Relaxed surfaces of Fe5Si2B (I4/mcm)

Miller indices refer to the conventional cell with roughly a = 8.6 Å, c = 4.2 Å. A slab's termination, or an adsorbate's site, needn't be the most stable one. Unless it was free, the lattice is the bulk crystal's, which may come from another functional.

A (321) slab (10 B, 50 Fe and 20 Si atoms, net moment 83.2 μB), relaxed in PBEsol:
80
Lattice="6.4526 0 0 2.8017 11.8906 0 0 0 23.9218" pbc="T T F"
Si 2.796 3.684 7.093
Si 7.548 9.201 7.339
Si 4.499 11.837 7.349
Fe 6.558 7.195 7.376
B 5.351 5.594 7.526
Fe 0.935 2.364 7.555
Fe 5.103 9.348 7.679
Fe 7.332 4.902 7.823
Si 5.466 1.142 7.894
Fe 6.771 11.178 7.859
Fe 4.949 3.649 8.027
B 4.722 7.182 8.008
Fe 2.998 8.21 8.004
Fe 3.226 1.476 8.135
Fe 3.387 5.64 8.252
Fe 2.735 10.691 8.287
Si 7.914 6.942 9.105
Fe 2.548 3.223 9.348
Fe 5.805 5.977 9.525
B 3.863 9.369 9.474
Fe 5.063 11.081 9.506
Fe 0.712 1.097 9.582
Si 6.672 3.591 9.563
Fe 5.924 8.498 9.736
Fe 7.69 11.881 9.946
Si 4.07 4.74 10.242
Fe 3.498 7.282 10.2
Fe 8.277 9.243 10.198
Fe 4.935 2.386 10.336
Fe 1.802 5.019 10.402
B 3.148 10.98 10.391
Si 2.878 1.32 10.514
Si 6.379 10.527 11.248
Fe 7.508 6.814 11.416
B 6.062 0.938 11.49
Fe 0.907 2.638 11.539
Fe 4.309 9.491 11.491
Si 5.244 7.111 11.629
Fe 5.794 4.607 11.717
Fe 1.585 0.093 11.916
Fe 3.407 3.421 12.006
Fe 8.453 10.798 12.205
Si 2.55 8.293 12.293
Fe 4.085 0.876 12.383
B 5.383 2.577 12.432
Fe 3.485 5.913 12.431
Fe 6.739 8.59 12.505
Si 1.415 4.878 12.673
Si 2.114 2.194 13.408
B 4.646 4.425 13.531
Fe 5.992 10.385 13.52
Fe 6.51 1.128 13.586
Fe 5.969 6.162 13.723
Fe 4.296 8.123 13.721
Si 3.724 10.665 13.68
Fe 6.557 3.524 13.976
Fe 1.87 6.907 14.186
Fe 4.281 2.417 14.339
Fe 2.731 4.323 14.415
B 3.931 6.035 14.448
Fe 8.442 9.428 14.397
Si 7.574 11.813 14.359
Fe 2.444 0.291 14.574
Si 6.332 8.463 14.817
Fe 5.059 4.714 15.635
Fe 4.407 9.765 15.67
Fe 1.766 2.038 15.786
Fe 4.796 7.194 15.918
B 3.072 8.223 15.914
Fe 2.845 11.756 15.895
Si 5.978 2.372 16.028
Fe 1.023 4.227 16.063
Fe 6.914 10.503 16.099
Fe 2.691 6.057 16.243
Fe 4.058 1.15 16.367
B 2.443 9.81 16.396
Fe 7.689 8.209 16.546
Si 3.295 3.568 16.572
Si 6.699 6.204 16.583
Si 4.998 11.721 16.829

A (101) slab (6 B, 30 Fe and 12 Si atoms, net moment 49.5 μB), relaxed in PBEsol:
48
Lattice="6.4526 0 0 0.7302 6.4112 0 0 0 25.2113" pbc="T T F"
Fe 2.936 0.291 7.355
Fe 4.497 4.442 7.499
Si 6.8 4.171 7.581
Si 4.388 2.019 7.764
Fe 2.163 2.718 7.816
B 1.032 0.871 8.073
Fe 6.243 6.399 8.057
Fe 2.144 5.303 8.492
Fe 6.357 2.275 8.969
Fe 3.972 3.474 9.532
Si 4.276 5.727 9.458
Fe 2.327 1.214 9.678
B 0.331 0.297 9.777
Fe 6.375 4.857 9.919
Si 1.645 3.401 10.06
Fe 4.811 0.944 10.41
Fe 2.318 5.417 10.978
Si 5.507 2.995 11.246
Fe 0.75 1.529 11.512
Fe 3.252 2.874 11.605
B 6.806 6.073 11.665
Fe 4.839 5.153 11.81
Si 2.845 0.617 12.003
Fe 0.766 4.031 12.346
Fe 4.956 1.077 12.866
Si 2.877 4.491 13.208
Fe 1.614 6.366 13.401
B 6.099 5.446 13.547
Fe 2.471 2.234 13.606
Fe 4.972 3.579 13.699
Si 6.668 2.113 13.966
Fe 4.135 6.102 14.234
Fe 0.911 4.164 14.802
Si 4.078 1.707 15.151
Fe 5.8 0.25 15.292
B 5.391 4.81 15.434
Fe 3.395 3.894 15.533
Fe 1.75 1.633 15.68
Si 2.177 5.792 15.754
Fe 5.818 2.833 16.242
Fe 4.309 6.216 16.719
B 4.691 4.237 17.139
Fe 6.662 5.12 17.154
Fe 3.559 2.39 17.395
Si 1.334 3.089 17.448
Si 5.375 0.936 17.63
Fe 1.225 0.666 17.712
Fe 2.787 4.817 17.856

A (211) slab (8 B, 40 Fe and 16 Si atoms, net moment 68.3 μB), relaxed in PBEsol:
64
Lattice="6.4526 0 0 -2.1906 8.6331 0 0 0 25.2739" pbc="T T F"
Fe 4.884 3.495 7.318
Fe 3.916 0.321 7.543
Fe 4.338 5.89 7.507
Fe -0.059 7.192 7.545
Si 1.576 1.011 7.784
B -0.32 5.046 7.85
Si 2.275 6.827 7.886
Si 2.771 4.358 8.16
Si 5.611 1.646 8.439
Fe 0.729 3.325 8.464
Fe 4.22 8.099 8.459
Fe 3.315 2.093 8.845
B -1.095 6.449 9.212
Fe 0.91 5.619 9.363
Fe 4.882 4.34 9.48
Fe 0.116 8.217 9.617
Fe 3.316 6.228 9.95
Fe 4.838 0.219 10.195
Fe 0.74 1.431 10.163
Fe 2.542 3.582 10.383
B -1.847 7.939 10.54
Si 0.239 3.823 10.74
Si 2.871 1.438 11.112
Fe 4.955 2.443 11.232
Fe -0.676 6.197 11.218
Si 1.402 7.23 11.208
Si 4.032 4.814 11.7
B 6.093 0.71 11.895
Fe 1.773 5.035 11.901
Fe 3.475 7.253 12.224
Fe -0.574 8.499 12.22
Fe 0.891 2.42 12.462
Fe 4.101 0.485 12.812
Fe -0.673 4.284 13.05
Fe 3.376 3.038 13.054
B 5.352 2.194 13.378
Fe 1.029 6.502 13.373
Si -1.23 6.723 13.574
Fe 0.037 0.461 14.042
Si 1.4 4.307 14.066
Fe 3.478 5.34 14.056
Si 2.121 1.466 14.162
Si 2.563 7.714 14.534
B 4.649 3.599 14.734
Fe 0.259 7.955 14.891
Fe 4.252 1.473 15.111
Fe 0.155 2.685 15.079
Fe -0.515 5.31 15.324
Fe 2.686 3.32 15.657
Fe 4.372 7.197 15.794
Fe 1.892 5.918 15.911
B 3.897 5.088 16.061
Fe 1.677 0.811 16.428
Si 5.833 1.258 16.835
Fe 5.034 3.438 16.814
Fe 2.073 8.212 16.81
Si 0.031 7.179 17.114
Si 0.526 4.71 17.388
B 3.122 6.491 17.424
Si 3.417 1.893 17.489
Fe 1.076 2.583 17.731
Fe 2.861 4.345 17.729
Fe 4.916 5.647 17.767
Fe 4.371 8.042 17.956

A (001) slab (10 B, 50 Fe and 20 Si atoms, net moment 83.9 μB), relaxed in PBEsol:
80
Lattice="8.5936 0 0 0 8.5936 0 0 0 24.9932" pbc="T T F"
Fe 0 4.297 6.923
B 0 0 7.613
Si 2.822 1.457 8.105
Si 7.111 2.816 8.069
Si 1.483 5.778 8.069
Si 5.772 7.137 8.105
Fe 0.574 1.807 8.216
Fe 8.019 6.786 8.216
Fe 6.853 0.572 8.297
Fe 4.847 2.589 8.333
Fe 2.523 3.724 8.3
Fe 6.071 4.87 8.3
Fe 3.747 6.005 8.333
Fe 1.741 8.021 8.297
Fe 4.297 0 8.946
Fe 0 4.297 9.116
B 0 0 9.448
B 4.297 4.297 9.421
Si 5.705 1.408 10.26
Si 1.416 2.87 10.299
Si 7.178 5.724 10.299
Si 2.888 7.186 10.26
Fe 1.814 0.643 10.385
Fe 7.948 1.819 10.374
Fe 3.657 2.488 10.398
Fe 6.11 3.66 10.391
Fe 2.483 4.933 10.391
Fe 4.937 6.106 10.398
Fe 0.646 6.774 10.374
Fe 6.779 7.95 10.385
Fe 4.297 0 11.343
B 0 0 11.422
Fe 0 4.297 11.382
B 4.297 4.297 11.438
Fe 6.791 0.638 12.497
Si 2.874 1.415 12.497
Fe 0.633 1.792 12.497
Fe 4.93 2.49 12.497
Si 7.173 2.868 12.497
Fe 2.495 3.665 12.497
Fe 6.099 4.929 12.497
Si 1.421 5.725 12.497
Fe 3.663 6.103 12.497
Fe 7.961 6.801 12.497
Si 5.72 7.178 12.497
Fe 1.802 7.956 12.497
B 0 0 13.571
Fe 4.297 0 13.65
Fe 0 4.297 13.611
B 4.297 4.297 13.555
Fe 1.814 0.643 14.609
Fe 7.948 1.819 14.619
Fe 3.657 2.488 14.595
Fe 6.11 3.66 14.602
Fe 2.483 4.933 14.602
Fe 4.937 6.106 14.595
Fe 0.646 6.774 14.619
Fe 6.779 7.95 14.609
Si 5.705 1.408 14.733
Si 1.416 2.87 14.694
Si 7.178 5.724 14.694
Si 2.888 7.186 14.733
B 0 0 15.545
B 4.297 4.297 15.572
Fe 0 4.297 15.877
Fe 4.297 0 16.047
Fe 6.853 0.572 16.696
Fe 4.847 2.589 16.661
Fe 2.523 3.724 16.693
Fe 6.071 4.87 16.693
Fe 3.747 6.005 16.661
Fe 1.741 8.021 16.696
Fe 0.574 1.807 16.778
Fe 8.019 6.786 16.778
Si 2.822 1.457 16.888
Si 7.111 2.816 16.924
Si 1.483 5.778 16.924
Si 5.772 7.137 16.888
B 0 0 17.38
Fe 0 4.297 18.07

A (301) slab (10 B, 50 Fe and 20 Si atoms, net moment 81.9 μB), relaxed in PBEsol:
80
Lattice="8.5936 0 0 4.2968 7.8017 0 0 0 26.0728" pbc="T T F"
Si 2.979 4.529 7.187
Fe 3.916 6.919 7.538
Fe 9.371 3.748 7.64
Fe 6.041 1.033 7.82
Fe 10.234 6.364 7.753
B 8.625 7.562 7.935
Si 7.106 3.29 8.048
Fe 4.791 3.352 8.154
Si 5.758 5.855 8.262
Fe 8.665 1.328 8.488
Fe 7.981 5.627 8.602
Fe 2.501 0.225 8.724
B 4.203 1.391 8.687
Fe 2.557 2.759 8.896
Fe 3.702 5.19 9.317
Si 10.038 5.016 9.533
Si 11.454 7.63 9.478
Fe 8.555 3.169 9.912
Fe 9.218 7.418 9.887
Fe 6.082 2.091 9.953
Fe 6.105 4.558 10.128
B 4.298 3.396 10.199
Fe 4.908 6.994 10.353
Si 1.408 1.492 10.519
Si 7.135 6.792 10.626
Fe 3.666 1.438 10.948
Fe 2.482 3.83 11.194
Fe 8.556 5.015 11.23
B 4.302 5.112 11.321
Fe 11.112 6.367 11.346
Fe 7.967 0.986 11.531
Si 7.151 3.335 11.813
Si 5.739 0.819 11.866
Fe 4.919 3.215 12.185
Fe 6.09 5.661 12.369
B 4.298 6.901 12.448
Fe 8.598 6.883 12.422
Fe 1.787 0.356 12.482
Fe 9.22 2.778 12.691
Si 10.033 5.184 13.01
Si 2.857 2.618 13.063
Fe 3.671 5.023 13.382
B 8.593 0.901 13.625
Fe 11.104 7.446 13.591
Fe 4.292 0.919 13.651
Fe 6.801 2.141 13.704
Fe 7.971 4.586 13.888
Si 7.152 6.983 14.207
Si 5.74 4.467 14.26
Fe 4.923 6.816 14.542
Fe 1.778 1.434 14.726
B 8.588 2.69 14.752
Fe 4.335 2.787 14.843
Fe 10.408 3.971 14.879
Fe 9.224 6.364 15.125
Si 5.755 1.01 15.447
Si 11.483 6.309 15.554
Fe 7.983 0.807 15.72
Fe 6.786 3.244 15.945
B 8.593 4.406 15.873
Fe 6.809 5.711 16.119
Fe 3.672 0.383 16.186
Fe 4.336 4.633 16.16
Si 2.852 2.786 16.54
Si 1.437 0.172 16.595
Fe 9.188 2.612 16.756
Fe 10.333 5.043 17.177
Fe 10.389 7.577 17.349
B 8.688 6.411 17.386
Fe 4.91 2.174 17.471
Fe 4.225 6.474 17.585
Si 7.133 1.947 17.811
Fe 8.099 4.449 17.919
Si 5.784 4.511 18.025
B 4.265 0.239 18.138
Fe 2.657 1.437 18.319
Fe 6.849 6.768 18.252
Fe 3.519 4.054 18.433
Fe 8.975 0.883 18.535
Si 9.911 3.273 18.886

A (100) slab (6 B, 30 Fe and 12 Si atoms, net moment 50.5 μB), relaxed in PBEsol:
48
Lattice="4.3413 0 0 0 8.5936 0 0 0 26.3121" pbc="T T F"
Fe 0 0.589 7.267
Fe 2.171 8.004 7.267
Si 0 2.858 7.38
Si 2.171 5.736 7.38
Fe 2.171 1.776 8.147
Fe 0 6.818 8.147
Fe 1.085 4.297 8.842
Fe 3.256 4.297 8.842
B 1.085 0 8.945
B 3.256 0 8.945
Fe 0 1.808 9.496
Fe 2.171 6.785 9.496
Si 2.171 2.85 10.272
Si 0 5.744 10.272
Fe 2.171 0.62 10.667
Fe 0 7.973 10.667
Fe 0 3.692 11.365
Fe 2.171 4.902 11.365
Si 0 1.456 11.73
Si 2.171 7.137 11.73
Fe 2.171 2.516 12.526
Fe 0 6.078 12.526
Fe 1.085 0 13.156
Fe 3.256 0 13.156
B 1.085 4.297 13.156
B 3.256 4.297 13.156
Fe 0 2.516 13.786
Fe 2.171 6.078 13.786
Si 2.171 1.456 14.582
Si 0 7.137 14.582
Fe 2.171 3.692 14.947
Fe 0 4.902 14.947
Fe 0 0.62 15.646
Fe 2.171 7.973 15.646
Si 0 2.85 16.04
Si 2.171 5.744 16.04
Fe 2.171 1.808 16.816
Fe 0 6.785 16.816
B 1.085 0 17.367
B 3.256 0 17.367
Fe 1.085 4.297 17.47
Fe 3.256 4.297 17.47
Fe 0 1.776 18.165
Fe 2.171 6.818 18.165
Si 2.171 2.858 18.932
Si 0 5.736 18.932
Fe 2.171 0.589 19.045
Fe 0 8.004 19.045

A (310) slab (8 B, 40 Fe and 16 Si atoms, net moment 66.1 μB), relaxed in PBEsol with the first 25 atoms held:
64
Lattice="4.3413 0 0 2.1706 13.5876 0 0 0 25.035" pbc="T T F"
Fe 4.341 12.374 10.491
Fe 2.171 6.583 10.557
Fe 1.085 1.359 10.702
Fe 3.256 1.359 10.702
Fe 4.341 9.722 10.846
Fe 2.171 3.932 10.913
Fe 2.171 10.886 11.234
Si 2.171 8.597 11.591
Si 2.171 13.118 11.616
Fe 4.341 7.327 12.044
Fe 4.341 3.544 12.077
B 1.085 5.435 12.06
B 3.256 5.435 12.06
Si 2.171 2.273 12.53
Si 4.341 11.34 12.505
Fe 4.341 13.571 12.886
Fe 2.171 6.938 13.208
Fe 4.341 1.148 13.275
Fe 3.256 9.511 13.419
Fe 5.427 9.511 13.419
Fe 2.171 4.287 13.564
Fe 2.171 12.084 13.63
Fe 4.341 5.451 13.952
Si 4.341 3.162 14.308
Si 4.341 7.683 14.333
Si 2.171 8.62 7.024
Fe 2.171 10.808 7.661
Fe 4.341 4.574 7.881
Fe 4.341 11.879 7.946
Fe 3.266 6.877 8.093
Fe 5.416 6.877 8.093
Fe 4.341 9.376 8.075
Fe 4.341 1.408 8.318
Si 2.171 0.423 8.719
Fe 2.171 2.711 8.742
Si 2.171 4.965 8.723
Fe 2.171 12.738 9.212
Fe 2.171 8.981 9.363
B 3.324 10.837 9.405
B 5.358 10.837 9.405
Si 4.341 3.204 9.746
Si 4.341 7.746 9.857
Fe 4.341 5.427 10.189
B 0.973 0.003 14.766
B 3.368 0.003 14.766
Fe 2.171 1.886 14.758
Fe 4.341 11.709 14.842
Si 2.171 5.891 15.193
Si 2.171 10.43 15.23
Fe 2.171 8.128 15.432
Fe 4.341 1.494 16.026
Fe 1.077 4.088 16.158
Fe 3.264 4.088 16.158
Fe 4.341 9.309 16.242
Fe 2.171 12.443 16.339
Fe 4.341 6.786 16.39
Fe 2.171 0.034 16.489
Si 2.171 2.239 17.068
Si 4.341 11.393 17.232
B 1.313 8.102 17.298
B 3.028 8.102 17.298
Fe 2.171 6.177 17.424
Fe 2.171 10.011 17.385
Si 4.341 5.166 17.95

A (110) slab (4 B, 20 Fe and 8 Si atoms, net moment 34.1 μB), relaxed in PBEsol with the first 13 atoms held:
32
Lattice="4.3413 0 0 2.1706 6.0766 0 0 0 24.9539" pbc="T T F"
B 1.085 0 10.108
B 3.256 0 10.108
Fe 2.171 1.699 10.94
Fe 2.171 4.378 10.94
Si 4.341 3.038 11.103
Fe 4.341 0.831 11.807
Fe 4.341 5.245 11.807
Si 2.171 0.994 13.147
Fe 1.085 3.038 13.147
Fe 3.256 3.038 13.147
Si 2.171 5.082 13.147
Fe 4.341 0.831 14.486
Fe 4.341 5.245 14.486
Si 4.341 1.01 7.01
Si 4.341 5.066 7.01
Fe 3.257 3.038 7.222
Fe 5.425 3.038 7.222
Fe 2.171 0.824 8.338
Fe 2.171 5.252 8.338
Si 2.171 3.038 9.179
Fe 4.341 1.665 9.291
Fe 4.341 4.411 9.291
Si 4.341 3.038 15.184
Fe 2.171 1.755 15.39
Fe 2.171 4.322 15.39
B 1.085 0 16.103
B 3.256 0 16.103
Fe 4.341 1.7 17.033
Fe 4.341 4.376 17.033
Si 2.171 3.038 17.485
Fe 2.171 0.696 17.735
Fe 2.171 5.381 17.735

A (001) slab (10 B, 50 Fe and 20 Si atoms, net moment 83.7 μB), relaxed in PBEsol with the first 32 atoms held:
80
Lattice="8.5936 0 0 0 8.5936 0 0 0 23.9078" pbc="T T F"
B 0 0 10.326
Fe 4.297 0 10.326
Fe 0 4.297 10.326
B 4.297 4.297 10.326
Fe 1.789 0.614 11.411
Si 5.742 1.445 11.411
Fe 7.98 1.789 11.411
Fe 3.683 2.508 11.411
Si 1.445 2.851 11.411
Fe 6.086 3.683 11.411
Fe 2.508 4.91 11.411
Si 7.148 5.742 11.411
Fe 4.91 6.086 11.411
Fe 0.614 6.804 11.411
Si 2.851 7.148 11.411
Fe 6.804 7.98 11.411
B 0 0 12.497
Fe 4.297 0 12.497
Fe 0 4.297 12.497
B 4.297 4.297 12.497
Fe 6.804 0.614 13.582
Si 2.851 1.445 13.582
Fe 0.614 1.789 13.582
Fe 4.91 2.508 13.582
Si 7.148 2.851 13.582
Fe 2.508 3.683 13.582
Fe 6.086 4.91 13.582
Si 1.445 5.742 13.582
Fe 3.683 6.086 13.582
Fe 7.98 6.804 13.582
Si 5.742 7.148 13.582
Fe 1.789 7.98 13.582
Si 5.752 1.456 6.957
Si 1.456 2.841 6.957
Si 7.138 5.752 6.957
Si 2.841 7.138 6.957
Fe 1.736 0.579 7.264
Fe 8.015 1.736 7.264
Fe 3.718 2.561 7.264
Fe 6.033 3.718 7.264
Fe 2.561 4.876 7.264
Fe 4.876 6.033 7.264
Fe 0.579 6.858 7.264
Fe 6.858 8.015 7.264
Fe 4.297 0 7.859
Fe 0 4.297 7.859
B 0 0 8.341
B 4.297 4.297 8.341
Si 2.905 1.392 9.216
Si 7.201 2.905 9.216
Si 1.392 5.689 9.216
Si 5.689 7.201 9.216
Fe 6.781 0.653 9.309
Fe 0.653 1.812 9.309
Fe 4.949 2.485 9.309
Fe 2.485 3.644 9.309
Fe 6.109 4.949 9.309
Fe 3.644 6.109 9.309
Fe 7.941 6.781 9.309
Fe 1.812 7.941 9.309
B 0 0 14.521
B 4.297 4.297 14.521
Fe 4.297 0 14.761
Fe 0 4.297 14.761
Fe 1.791 0.558 15.714
Fe 8.036 1.791 15.714
Fe 3.739 2.506 15.714
Fe 6.088 3.739 15.714
Fe 2.506 4.855 15.714
Fe 4.855 6.088 15.714
Fe 0.558 6.803 15.714
Fe 6.803 8.036 15.714
Si 5.786 1.489 15.777
Si 1.489 2.808 15.777
Si 7.105 5.786 15.777
Si 2.808 7.105 15.777
B 0 0 16.359
B 4.297 4.297 16.359
Fe 4.297 0 16.955
Fe 0 4.297 16.955

A (310) slab (8 B, 40 Fe and 16 Si atoms, net moment 67 μB), relaxed in PBEsol with the first 26 atoms held:
64
Lattice="4.3413 0 0 2.1706 13.5876 0 0 0 24.5818" pbc="T T F"
Fe 4.341 5.419 10.169
Fe 4.341 12.374 10.491
Fe 2.171 6.583 10.557
Fe 1.085 1.359 10.702
Fe 3.256 1.359 10.702
Fe 4.341 9.722 10.846
Fe 2.171 3.932 10.913
Fe 2.171 10.886 11.234
Si 2.171 8.597 11.591
Si 2.171 13.118 11.616
Fe 4.341 7.327 12.044
Fe 4.341 3.544 12.077
B 1.085 5.435 12.06
B 3.256 5.435 12.06
Si 2.171 2.273 12.53
Si 4.341 11.34 12.505
Fe 4.341 13.571 12.886
Fe 2.171 6.938 13.208
Fe 4.341 1.148 13.275
Fe 3.256 9.511 13.419
Fe 5.427 9.511 13.419
Fe 2.171 4.287 13.564
Fe 2.171 12.084 13.63
Fe 4.341 5.451 13.952
Si 4.341 3.162 14.308
Si 4.341 7.683 14.333
Si 2.171 8.638 7.038
Si 2.171 12.991 6.989
Fe 2.171 10.815 7.619
Fe 4.341 4.564 7.881
Fe 4.341 11.905 7.906
Fe 3.266 6.886 8.086
Fe 5.417 6.886 8.086
Fe 4.341 9.424 8.074
Fe 4.341 1.399 8.228
Fe 2.171 2.721 8.717
Si 2.171 4.978 8.72
Si 2.171 0.438 8.752
Fe 2.171 12.775 9.312
Fe 2.171 8.967 9.374
B 3.244 10.851 9.397
B 5.439 10.851 9.397
Si 4.341 3.181 9.739
Si 4.341 7.752 9.852
B 0.977 0.006 14.767
B 3.365 0.006 14.767
Fe 2.171 1.881 14.765
Fe 4.341 11.717 14.835
Si 2.171 5.903 15.173
Si 2.171 10.44 15.229
Fe 2.171 8.145 15.422
Fe 4.341 1.501 16.037
Fe 1.065 4.128 16.133
Fe 3.276 4.128 16.133
Fe 4.341 9.279 16.208
Fe 2.171 12.448 16.336
Fe 4.341 6.661 16.417
Fe 2.171 0.049 16.501
Si 2.171 2.285 17.073
Si 4.341 11.375 17.207
B 1.299 8.09 17.294
B 3.042 8.09 17.294
Fe 2.171 6.213 17.413
Fe 2.171 9.997 17.376
